Relaxed structures from a DFT study of Ag on Al's site at the coherent twin boundary on (111) in Al (Fm-3m)

They can include metastable forms, forms that only their symmetry keeps from distorting, and reference structures, such as a clean host or a free molecule. Many lattices were held, and may come from another functional. Learned potentials proposed many of the starting structures, and made any amorphous part.

A periodic cell with the fault and no guest (Al), relaxed in r2SCAN:
{"group": "P6_3/mmc", "cell": {"a": 2.821, "c": 36.941}, "sites": [["Al", "2a", 0, 0, 0], ["Al", "2d", "1/3", "2/3", 0.75], ["Al", "4e", 0, 0, 0.1871], ["Al", "4f", "1/3", "2/3", 0.1249], ["Al", "4f", "1/3", "2/3", 0.5624]]}

A periodic cell with the fault and a point defect at one site (1 Ag and 191 Al atoms), relaxed in r2SCAN:
192
Lattice="8.4618 -4.8854 0 0 9.7708 0 0 0 36.9409" pbc="T T T"
Al 5.641 -3.257 2.257
Al 1.409 -0.814 2.257
Al 4.232 -0.814 2.257
Al 7.05 -0.814 2.257
Al -0.001 1.628 2.257
Al 2.821 1.628 2.258
Al 5.642 1.628 2.257
Al 1.411 4.072 2.257
Al 4.231 4.072 2.257
Al 7.053 4.072 2.257
Al 0 6.514 2.257
Al 2.821 6.513 2.257
Al 7.053 -4.07 4.567
Al 5.639 -1.628 4.567
Al 8.459 -1.627 4.561
Al 1.412 0.815 4.569
Al 4.229 0.815 4.569
Al 7.05 0.816 4.567
Al 2.821 3.255 4.569
Al 5.644 3.258 4.561
Al 1.41 5.698 4.567
Al 4.232 5.698 4.567
Al 0.002 8.143 4.567
Al 2.821 8.139 4.561
Al 4.229 -2.44 6.871
Al 7.055 -2.442 6.871
Al 2.821 -0.003 6.86
Al 5.643 -0.001 6.869
Al 1.408 2.444 6.86
Al 4.234 2.444 6.86
Al 7.048 2.443 6.871
Al 0.002 4.882 6.871
Al 2.821 4.887 6.869
Al 5.64 4.882 6.871
Al 8.46 4.884 6.869
Al 1.412 7.331 6.871
Al 5.641 -3.257 9.192
Al 8.452 -3.258 9.192
Al 4.237 -0.823 9.192
Al 7.052 -0.815 9.192
Ag 2.821 1.628 9.192
Al 5.651 1.628 9.192
Al 1.406 4.08 9.192
Al 4.235 4.08 9.192
Al 7.051 4.071 9.192
Al 0 6.514 9.192
Al 2.821 6.514 9.192
Al 1.405 8.948 9.192
Al 4.229 -2.44 11.512
Al 7.055 -2.442 11.512
Al 2.821 -0.003 11.523
Al 5.643 -0.001 11.515
Al 1.408 2.444 11.523
Al 4.234 2.444 11.523
Al 7.048 2.443 11.512
Al 0.002 4.882 11.512
Al 2.821 4.887 11.515
Al 5.64 4.882 11.512
Al 8.46 4.884 11.515
Al 1.412 7.331 11.512
Al 7.053 -4.07 13.817
Al 5.639 -1.628 13.817
Al 8.459 -1.627 13.823
Al 1.412 0.815 13.815
Al 4.229 0.815 13.815
Al 7.05 0.816 13.817
Al 2.821 3.255 13.815
Al 5.644 3.258 13.823
Al 1.41 5.698 13.817
Al 4.232 5.698 13.817
Al 0.002 8.143 13.817
Al 2.821 8.139 13.823
Al 5.641 -3.257 16.126
Al 1.409 -0.814 16.127
Al 4.232 -0.814 16.127
Al 7.05 -0.814 16.126
Al -0.001 1.628 16.127
Al 2.821 1.628 16.125
Al 5.642 1.628 16.127
Al 1.411 4.072 16.127
Al 4.231 4.072 16.127
Al 7.053 4.072 16.126
Al 0 6.514 16.126
Al 2.821 6.513 16.126
Al 4.231 -2.443 18.429
Al 7.052 -2.442 18.429
Al 0 0 18.429
Al 2.821 0 18.43
Al 5.641 0 18.429
Al 1.41 2.443 18.43
Al 4.231 2.443 18.43
Al 7.051 2.443 18.429
Al 0 4.885 18.429
Al 2.821 4.885 18.429
Al 5.641 4.885 18.429
Al 1.411 7.328 18.429
Al 7.052 -4.071 20.732
Al 2.821 -1.628 20.732
Al 5.641 -1.628 20.732
Al 1.411 0.814 20.732
Al 4.231 0.814 20.732
Al 7.051 0.815 20.732
Al 0 3.257 20.732
Al 2.821 3.257 20.732
Al 5.641 3.257 20.732
Al 1.41 5.699 20.732
Al 4.231 5.699 20.732
Al 0.001 8.143 20.732
Al 5.641 -3.257 23.038
Al 1.411 -0.813 23.039
Al 4.23 -0.813 23.039
Al 7.051 -0.814 23.039
Al 0.001 1.628 23.039
Al 2.821 1.628 23.039
Al 5.64 1.628 23.039
Al 1.411 4.07 23.039
Al 4.23 4.07 23.039
Al 7.052 4.071 23.039
Al 0 6.514 23.038
Al 2.821 6.513 23.039
Al 4.231 -2.442 25.34
Al 7.052 -2.443 25.34
Al 0.001 0.001 25.34
Al 2.821 0.001 25.341
Al 5.64 0.001 25.34
Al 1.411 2.442 25.341
Al 4.23 2.442 25.341
Al 7.051 2.443 25.34
Al 0 4.885 25.34
Al 2.821 4.884 25.34
Al 5.641 4.885 25.34
Al 1.411 7.328 25.34
Al 7.052 -4.071 27.662
Al 2.821 -1.629 27.662
Al 5.641 -1.628 27.662
Al 1.41 0.814 27.662
Al 4.231 0.814 27.662
Al 7.051 0.814 27.662
Al 0 3.257 27.662
Al 2.821 3.257 27.662
Al 5.641 3.257 27.662
Al 1.411 5.699 27.662
Al 4.231 5.699 27.662
Al 0 8.143 27.662
Al 4.231 -2.442 29.984
Al 7.052 -2.443 29.984
Al 0.001 0.001 29.984
Al 2.821 0.001 29.983
Al 5.64 0.001 29.984
Al 1.411 2.442 29.983
Al 4.23 2.442 29.983
Al 7.051 2.443 29.984
Al 0 4.885 29.984
Al 2.821 4.884 29.984
Al 5.641 4.885 29.984
Al 1.411 7.328 29.984
Al 5.641 -3.257 32.286
Al 1.411 -0.813 32.285
Al 4.23 -0.813 32.285
Al 7.051 -0.814 32.285
Al 0.001 1.628 32.285
Al 2.821 1.628 32.286
Al 5.64 1.628 32.285
Al 1.411 4.07 32.285
Al 4.23 4.07 32.285
Al 7.052 4.071 32.285
Al 0 6.514 32.286
Al 2.821 6.513 32.285
Al 7.052 -4.071 34.592
Al 2.821 -1.628 34.592
Al 5.641 -1.628 34.592
Al 1.411 0.814 34.592
Al 4.231 0.814 34.592
Al 7.051 0.815 34.592
Al 0 3.257 34.592
Al 2.821 3.257 34.592
Al 5.641 3.257 34.592
Al 1.41 5.699 34.592
Al 4.231 5.699 34.592
Al 0.001 8.143 34.592
Al 4.231 -2.443 36.895
Al 7.052 -2.442 36.895
Al 0 0 36.896
Al 2.821 0 36.894
Al 5.641 0 36.896
Al 1.41 2.443 36.894
Al 4.231 2.443 36.894
Al 7.051 2.443 36.895
Al 0 4.885 36.895
Al 2.821 4.885 36.896
Al 5.641 4.885 36.895
Al 1.411 7.328 36.895

A periodic cell with the fault and a point defect at one site (1 Ag and 191 Al atoms), relaxed in r2SCAN:
192
Lattice="8.4618 -4.8854 0 0 9.7708 0 0 0 36.9409" pbc="T T T"
Al 5.638 -3.255 2.247
Al 2.824 1.63 2.247
Al 0 6.51 2.247
Al 1.41 -0.814 2.256
Al 4.23 -0.813 2.254
Al 7.05 -0.816 2.254
Al 0 1.628 2.256
Al 5.643 1.628 2.254
Al 1.411 4.069 2.254
Al 4.232 4.073 2.254
Al 7.052 4.071 2.256
Al 2.819 6.514 2.254
Al 7.045 -4.067 4.547
Al 1.417 0.818 4.547
Al 0 8.135 4.547
Al 2.825 -1.631 4.565
Al 5.643 -1.632 4.567
Al 4.227 0.814 4.567
Al 7.053 0.818 4.567
Al 0 3.262 4.565
Al 2.818 3.254 4.567
Al 5.636 3.254 4.565
Al 1.409 5.703 4.567
Al 4.235 5.699 4.567
Ag 0 0 6.828
Al 4.233 -2.444 6.871
Al 7.051 -2.44 6.871
Al 2.824 -0.001 6.871
Al 5.641 0 6.87
Al 1.411 2.446 6.871
Al 4.229 2.442 6.871
Al 7.049 2.441 6.871
Al 0 4.887 6.871
Al 2.821 4.885 6.87
Al 5.638 4.884 6.871
Al 1.413 7.326 6.871
Al 5.641 -3.257 9.2
Al 1.411 -0.814 9.206
Al 4.229 -0.813 9.194
Al 7.051 -0.816 9.194
Al 0 1.629 9.206
Al 2.821 1.629 9.2
Al 5.643 1.63 9.194
Al 1.41 4.069 9.194
Al 4.233 4.072 9.194
Al 7.051 4.071 9.206
Al 0 6.513 9.2
Al 2.819 6.515 9.194
Al 4.23 -2.442 11.518
Al 7.051 -2.442 11.528
Al 0 0 11.514
Al 2.822 0 11.528
Al 5.641 0 11.52
Al 1.411 2.444 11.528
Al 4.232 2.443 11.518
Al 7.051 2.442 11.528
Al 0 4.884 11.518
Al 2.821 4.885 11.52
Al 5.64 4.885 11.528
Al 1.411 7.327 11.528
Al 7.052 -4.071 13.828
Al 2.821 -1.629 13.826
Al 5.641 -1.629 13.823
Al 1.41 0.814 13.828
Al 4.231 0.815 13.823
Al 7.052 0.814 13.823
Al 0 3.258 13.826
Al 2.821 3.257 13.823
Al 5.64 3.256 13.826
Al 1.41 5.699 13.823
Al 4.231 5.7 13.823
Al 0 8.142 13.828
Al 5.642 -3.257 16.13
Al 1.41 -0.814 16.131
Al 4.23 -0.814 16.13
Al 7.051 -0.815 16.13
Al 0 1.629 16.131
Al 2.82 1.628 16.13
Al 5.642 1.629 16.13
Al 1.41 4.071 16.13
Al 4.231 4.071 16.13
Al 7.051 4.071 16.131
Al 0 6.515 16.13
Al 2.82 6.514 16.13
Al 4.23 -2.442 18.433
Al 7.052 -2.443 18.432
Al 0 0 18.431
Al 2.82 0 18.432
Al 5.641 0 18.434
Al 1.41 2.442 18.432
Al 4.231 2.443 18.433
Al 7.052 2.443 18.432
Al 0 4.885 18.433
Al 2.821 4.885 18.434
Al 5.642 4.885 18.432
Al 1.41 7.328 18.432
Al 7.052 -4.072 20.733
Al 2.819 -1.627 20.734
Al 5.642 -1.629 20.734
Al 1.41 0.814 20.733
Al 4.23 0.814 20.734
Al 7.052 0.815 20.734
Al 0 3.255 20.734
Al 2.82 3.256 20.734
Al 5.643 3.258 20.734
Al 1.41 5.7 20.734
Al 4.232 5.7 20.734
Al 0 8.143 20.733
Al 5.642 -3.257 23.04
Al 1.41 -0.814 23.04
Al 4.23 -0.814 23.039
Al 7.052 -0.815 23.039
Al 0 1.628 23.04
Al 2.82 1.628 23.04
Al 5.641 1.629 23.039
Al 1.41 4.071 23.039
Al 4.232 4.071 23.039
Al 7.052 4.072 23.04
Al 0 6.515 23.04
Al 2.82 6.515 23.039
Al 4.23 -2.442 25.34
Al 7.052 -2.444 25.34
Al 0 0 25.339
Al 2.82 0 25.34
Al 5.641 0 25.339
Al 1.41 2.442 25.34
Al 4.231 2.443 25.34
Al 7.052 2.444 25.34
Al 0 4.885 25.34
Al 2.821 4.885 25.339
Al 5.642 4.885 25.34
Al 1.41 7.329 25.34
Al 7.051 -4.071 27.659
Al 2.82 -1.628 27.66
Al 5.641 -1.629 27.661
Al 1.41 0.814 27.659
Al 4.231 0.814 27.661
Al 7.052 0.814 27.661
Al 0 3.256 27.66
Al 2.821 3.257 27.661
Al 5.642 3.257 27.66
Al 1.41 5.7 27.661
Al 4.231 5.7 27.661
Al 0 8.142 27.659
Al 4.23 -2.442 29.981
Al 7.052 -2.444 29.981
Al 0 0 29.981
Al 2.819 0 29.981
Al 5.641 0 29.983
Al 1.41 2.442 29.981
Al 4.231 2.443 29.981
Al 7.052 2.444 29.981
Al 0 4.885 29.981
Al 2.821 4.885 29.983
Al 5.642 4.885 29.981
Al 1.41 7.329 29.981
Al 5.641 -3.257 32.281
Al 1.41 -0.814 32.28
Al 4.23 -0.814 32.282
Al 7.051 -0.816 32.282
Al 0 1.628 32.28
Al 2.821 1.629 32.281
Al 5.642 1.629 32.282
Al 1.41 4.07 32.282
Al 4.232 4.072 32.282
Al 7.052 4.071 32.28
Al 0 6.514 32.281
Al 2.819 6.515 32.282
Al 7.051 -4.071 34.586
Al 2.82 -1.628 34.587
Al 5.641 -1.629 34.587
Al 1.411 0.814 34.586
Al 4.231 0.815 34.587
Al 7.052 0.814 34.587
Al 0 3.256 34.587
Al 2.821 3.257 34.587
Al 5.642 3.257 34.587
Al 1.41 5.7 34.587
Al 4.231 5.7 34.587
Al 0 8.142 34.586
Al 4.229 -2.441 36.887
Al 7.051 -2.442 36.888
Al 0 0 36.891
Al 2.822 0 36.888
Al 5.641 0 36.888
Al 1.411 2.444 36.888
Al 4.233 2.444 36.887
Al 7.051 2.442 36.888
Al 0 4.883 36.887
Al 2.821 4.885 36.888
Al 5.64 4.885 36.888
Al 1.411 7.327 36.888

A periodic cell with the fault and a point defect at one site (1 Ag and 191 Al atoms), relaxed in r2SCAN:
192
Lattice="8.4618 -4.8854 0 0 9.7708 0 0 0 36.9409" pbc="T T T"
Al 8.458 -3.255 2.249
Al 2.824 1.631 2.249
Al 1.41 8.952 2.249
Al 5.645 -3.257 2.259
Al 4.235 -0.817 2.256
Al 7.053 -0.817 2.259
Al 5.638 1.628 2.259
Al 1.41 4.076 2.256
Al 4.229 4.068 2.259
Al 7.047 4.069 2.256
Al 0.002 6.517 2.259
Al 2.819 6.517 2.259
Al 5.641 -1.628 4.568
Al 8.458 -1.623 4.568
Ag 1.41 0.814 4.566
Al 4.237 0.815 4.568
Al 7.051 0.814 4.568
Al 2.824 3.262 4.568
Al 5.642 3.257 4.568
Al 8.459 3.251 4.568
Al 1.41 5.699 4.568
Al 4.231 5.7 4.568
Al 7.045 5.7 4.568
Al 2.823 8.136 4.568
Al 4.229 -2.439 6.872
Al 7.049 -2.441 6.875
Al 2.824 -0.002 6.881
Al 5.637 0 6.872
Al 1.41 2.447 6.881
Al 4.233 2.444 6.875
Al 7.054 2.446 6.872
Al 0.002 4.882 6.872
Al 2.819 4.882 6.872
Al 5.646 4.886 6.872
Al 8.458 4.883 6.881
Al 1.41 7.325 6.875
Al 1.41 -0.812 9.194
Al 4.232 -0.815 9.2
Al 7.055 -0.814 9.197
Al 0.002 1.627 9.194
Al 2.818 1.627 9.194
Al 5.64 1.626 9.197
Al 8.46 1.631 9.197
Al 1.41 4.073 9.2
Al 4.228 4.071 9.197
Al 7.05 4.07 9.2
Al 2.822 6.517 9.197
Al 5.643 6.511 9.197
Al 4.231 -2.442 11.519
Al 7.052 -2.443 11.521
Al -0.001 0 11.522
Al 2.821 0 11.522
Al 5.641 0 11.519
Al 1.41 2.443 11.522
Al 4.231 2.442 11.521
Al 7.052 2.443 11.519
Al 0 4.885 11.519
Al 2.82 4.885 11.519
Al 5.642 4.885 11.519
Al 1.41 7.329 11.521
Al 7.052 -4.072 13.818
Al 2.821 -1.628 13.818
Al 5.642 -1.629 13.819
Al 1.41 0.814 13.821
Al 4.231 0.813 13.818
Al 7.051 0.814 13.82
Al 0.001 3.257 13.818
Al 2.82 3.257 13.818
Al 5.641 3.257 13.819
Al 1.41 5.7 13.819
Al 4.231 5.7 13.82
Al -0.001 8.143 13.818
Al 5.642 -3.257 16.125
Al 1.41 -0.814 16.126
Al 4.23 -0.814 16.125
Al 7.052 -0.815 16.125
Al 0.001 1.628 16.126
Al 2.82 1.628 16.126
Al 5.641 1.628 16.125
Al 1.41 4.07 16.125
Al 4.231 4.071 16.125
Al 7.052 4.072 16.125
Al 0 6.514 16.125
Al 2.82 6.514 16.125
Al 4.231 -2.442 18.428
Al 7.053 -2.443 18.429
Al 0 0 18.428
Al 2.82 0 18.428
Al 5.64 0 18.428
Al 1.41 2.442 18.428
Al 4.23 2.442 18.429
Al 7.052 2.443 18.428
Al 0 4.885 18.428
Al 2.82 4.885 18.428
Al 5.642 4.885 18.428
Al 1.41 7.329 18.429
Al 7.053 -4.071 20.732
Al 2.82 -1.627 20.732
Al 5.641 -1.628 20.731
Al 1.41 0.814 20.732
Al 4.23 0.814 20.732
Al 7.051 0.814 20.731
Al 0.001 3.256 20.732
Al 2.82 3.256 20.732
Al 5.641 3.257 20.731
Al 1.41 5.7 20.731
Al 4.231 5.7 20.731
Al 0.001 8.143 20.732
Al 5.641 -3.257 23.037
Al 1.41 -0.813 23.038
Al 4.23 -0.814 23.037
Al 7.051 -0.815 23.037
Al 0.001 1.628 23.038
Al 2.82 1.628 23.038
Al 5.641 1.629 23.037
Al 1.41 4.07 23.037
Al 4.231 4.071 23.037
Al 7.052 4.072 23.037
Al 0 6.514 23.037
Al 2.82 6.514 23.037
Al 4.231 -2.442 25.339
Al 7.053 -2.443 25.339
Al 0 0 25.337
Al 2.821 0 25.337
Al 5.641 0 25.339
Al 1.41 2.443 25.337
Al 4.23 2.442 25.339
Al 7.051 2.443 25.339
Al 0 4.885 25.339
Al 2.82 4.885 25.339
Al 5.642 4.885 25.339
Al 1.41 7.329 25.339
Al 7.052 -4.071 27.659
Al 2.82 -1.628 27.659
Al 5.641 -1.628 27.659
Al 1.41 0.814 27.659
Al 4.23 0.814 27.659
Al 7.051 0.814 27.66
Al 0.001 3.256 27.659
Al 2.82 3.256 27.659
Al 5.641 3.257 27.659
Al 1.41 5.7 27.659
Al 4.231 5.7 27.66
Al 0 8.143 27.659
Al 4.23 -2.442 29.982
Al 7.051 -2.443 29.981
Al 0 0 29.981
Al 2.82 0 29.981
Al 5.64 0 29.982
Al 1.41 2.442 29.981
Al 4.231 2.443 29.981
Al 7.052 2.443 29.982
Al 0 4.884 29.982
Al 2.821 4.884 29.982
Al 5.642 4.886 29.982
Al 1.41 7.328 29.981
Al 5.641 -3.257 32.283
Al 1.41 -0.815 32.283
Al 4.231 -0.814 32.283
Al 7.051 -0.814 32.283
Al -0.001 1.629 32.283
Al 2.821 1.629 32.283
Al 5.641 1.629 32.283
Al 1.41 4.071 32.283
Al 4.231 4.071 32.283
Al 7.051 4.071 32.283
Al 0 6.514 32.283
Al 2.82 6.514 32.283
Al 7.05 -4.071 34.588
Al 2.821 -1.629 34.588
Al 5.639 -1.627 34.588
Al 1.41 0.814 34.59
Al 4.232 0.814 34.588
Al 7.051 0.814 34.587
Al -0.001 3.258 34.588
Al 2.821 3.258 34.588
Al 5.643 3.258 34.588
Al 1.41 5.698 34.588
Al 4.231 5.7 34.587
Al -0.001 8.141 34.588
Al 4.229 -2.443 36.893
Al 7.049 -2.441 36.888
Al 0.001 0 36.897
Al 2.82 0 36.897
Al 5.64 0.001 36.893
Al 1.41 2.442 36.897
Al 4.233 2.444 36.888
Al 7.053 2.443 36.893
Al -0.001 4.884 36.893
Al 2.821 4.884 36.893
Al 5.642 4.887 36.893
Al 1.41 7.326 36.888

A periodic cell with the fault and a point defect at one site (1 Ag and 191 Al atoms), relaxed in r2SCAN:
192
Lattice="8.4618 -4.8854 0 0 9.7708 0 0 0 36.9409" pbc="T T T"
Al 5.641 -3.257 2.26
Al 8.454 -3.257 2.26
Al 4.235 -0.821 2.26
Al 7.052 -0.814 2.26
Ag 2.821 1.628 2.262
Al 5.649 1.628 2.26
Al 1.407 4.078 2.26
Al 4.235 4.078 2.26
Al 7.051 4.071 2.26
Al 0 6.514 2.26
Al 2.821 6.514 2.26
Al 1.406 8.95 2.26
Al 7.054 -4.071 4.568
Al 5.639 -1.626 4.568
Al 8.458 -1.626 4.571
Al 1.406 0.811 4.578
Al 4.236 0.811 4.578
Al 7.049 0.815 4.568
Al 2.821 3.262 4.578
Al 5.645 3.259 4.571
Al 1.411 5.697 4.568
Al 4.23 5.697 4.568
Al 0.002 8.145 4.568
Al 2.821 8.138 4.571
Al 4.231 -2.441 6.873
Al 7.053 -2.444 6.873
Al 2.821 0.001 6.869
Al 5.642 -0.001 6.877
Al 1.411 2.442 6.869
Al 4.23 2.442 6.869
Al 7.05 2.441 6.873
Al 0.002 4.885 6.873
Al 2.821 4.887 6.877
Al 5.639 4.885 6.873
Al 8.461 4.885 6.877
Al 1.41 7.33 6.873
Al 5.641 -3.257 9.198
Al 1.409 -0.815 9.198
Al 4.232 -0.815 9.198
Al 7.054 -0.815 9.198
Al -0.001 1.628 9.198
Al 2.821 1.628 9.198
Al 5.642 1.628 9.198
Al 1.411 4.072 9.198
Al 4.231 4.072 9.198
Al 7.049 4.07 9.198
Al 0 6.514 9.198
Al 2.821 6.516 9.198
Al 4.23 -2.442 11.517
Al 7.052 -2.443 11.517
Al 0 0 11.517
Al 2.821 0 11.519
Al 5.641 0 11.517
Al 1.41 2.443 11.519
Al 4.231 2.443 11.519
Al 7.051 2.443 11.517
Al 0 4.885 11.517
Al 2.821 4.886 11.517
Al 5.641 4.885 11.517
Al 1.411 7.329 11.517
Al 7.052 -4.071 13.818
Al 2.821 -1.628 13.818
Al 5.641 -1.628 13.818
Al 1.411 0.814 13.818
Al 4.231 0.814 13.818
Al 7.051 0.814 13.818
Al 0.001 3.257 13.818
Al 2.821 3.257 13.818
Al 5.641 3.257 13.818
Al 1.411 5.699 13.818
Al 4.23 5.699 13.818
Al 0 8.143 13.818
Al 5.641 -3.257 16.124
Al 1.411 -0.813 16.124
Al 4.23 -0.813 16.124
Al 7.052 -0.814 16.125
Al 0.001 1.629 16.124
Al 2.821 1.628 16.124
Al 5.64 1.629 16.124
Al 1.411 4.07 16.124
Al 4.23 4.07 16.124
Al 7.051 4.071 16.125
Al 0 6.514 16.124
Al 2.821 6.514 16.125
Al 4.23 -2.442 18.427
Al 7.052 -2.443 18.427
Al 0.001 0.001 18.427
Al 2.821 0.001 18.428
Al 5.64 0.001 18.427
Al 1.411 2.442 18.428
Al 4.23 2.442 18.428
Al 7.051 2.443 18.427
Al 0 4.885 18.427
Al 2.821 4.884 18.427
Al 5.641 4.885 18.427
Al 1.411 7.329 18.427
Al 7.052 -4.071 20.731
Al 2.821 -1.628 20.731
Al 5.641 -1.628 20.731
Al 1.411 0.815 20.731
Al 4.23 0.815 20.731
Al 7.051 0.814 20.731
Al 0 3.257 20.731
Al 2.821 3.256 20.731
Al 5.641 3.257 20.731
Al 1.411 5.699 20.731
Al 4.231 5.699 20.731
Al 0 8.143 20.731
Al 5.641 -3.257 23.038
Al 1.411 -0.813 23.037
Al 4.23 -0.813 23.037
Al 7.051 -0.814 23.037
Al 0.001 1.629 23.037
Al 2.821 1.628 23.036
Al 5.64 1.629 23.037
Al 1.411 4.07 23.037
Al 4.23 4.07 23.037
Al 7.052 4.071 23.037
Al 0 6.514 23.038
Al 2.821 6.513 23.037
Al 4.231 -2.442 25.339
Al 7.052 -2.443 25.339
Al 0.001 0.001 25.338
Al 2.821 0.001 25.339
Al 5.64 0.001 25.338
Al 1.411 2.442 25.339
Al 4.23 2.442 25.339
Al 7.051 2.443 25.339
Al 0 4.885 25.339
Al 2.821 4.884 25.338
Al 5.641 4.885 25.339
Al 1.411 7.329 25.339
Al 7.052 -4.071 27.661
Al 2.821 -1.628 27.66
Al 5.641 -1.628 27.661
Al 1.411 0.815 27.659
Al 4.23 0.815 27.659
Al 7.051 0.814 27.661
Al 0.001 3.257 27.66
Al 2.821 3.256 27.659
Al 5.64 3.257 27.66
Al 1.411 5.699 27.661
Al 4.231 5.699 27.661
Al 0.001 8.143 27.661
Al 4.231 -2.442 29.982
Al 7.052 -2.443 29.982
Al 0 0 29.982
Al 2.821 0 29.98
Al 5.641 0 29.982
Al 1.41 2.443 29.98
Al 4.231 2.443 29.98
Al 7.051 2.443 29.982
Al 0 4.885 29.982
Al 2.821 4.886 29.982
Al 5.641 4.885 29.982
Al 1.41 7.328 29.982
Al 5.641 -3.257 32.281
Al 8.461 -3.257 32.281
Al 4.232 -0.815 32.281
Al 7.05 -0.813 32.281
Al 2.821 1.628 32.283
Al 5.642 1.628 32.281
Al 1.41 4.072 32.281
Al 4.231 4.072 32.281
Al 7.053 4.072 32.281
Al 0 6.514 32.281
Al 2.821 6.512 32.281
Al 1.41 8.956 32.281
Al 7.053 -4.07 34.589
Al 5.639 -1.628 34.589
Al 8.46 -1.627 34.586
Al 1.411 0.815 34.594
Al 4.23 0.815 34.594
Al 7.05 0.816 34.589
Al 2.821 3.256 34.594
Al 5.643 3.258 34.586
Al 1.41 5.698 34.589
Al 4.232 5.698 34.589
Al 0.002 8.143 34.589
Al 2.821 8.14 34.586
Al 4.23 -2.44 36.895
Al 7.054 -2.443 36.895
Al 2.821 -0.004 36.886
Al 5.646 -0.003 36.892
Al 1.407 2.445 36.886
Al 4.235 2.445 36.886
Al 7.049 2.442 36.895
Al 0.002 4.883 36.895
Al 2.821 4.891 36.892
Al 5.639 4.883 36.895
Al 8.457 4.883 36.892
Al 1.411 7.331 36.895
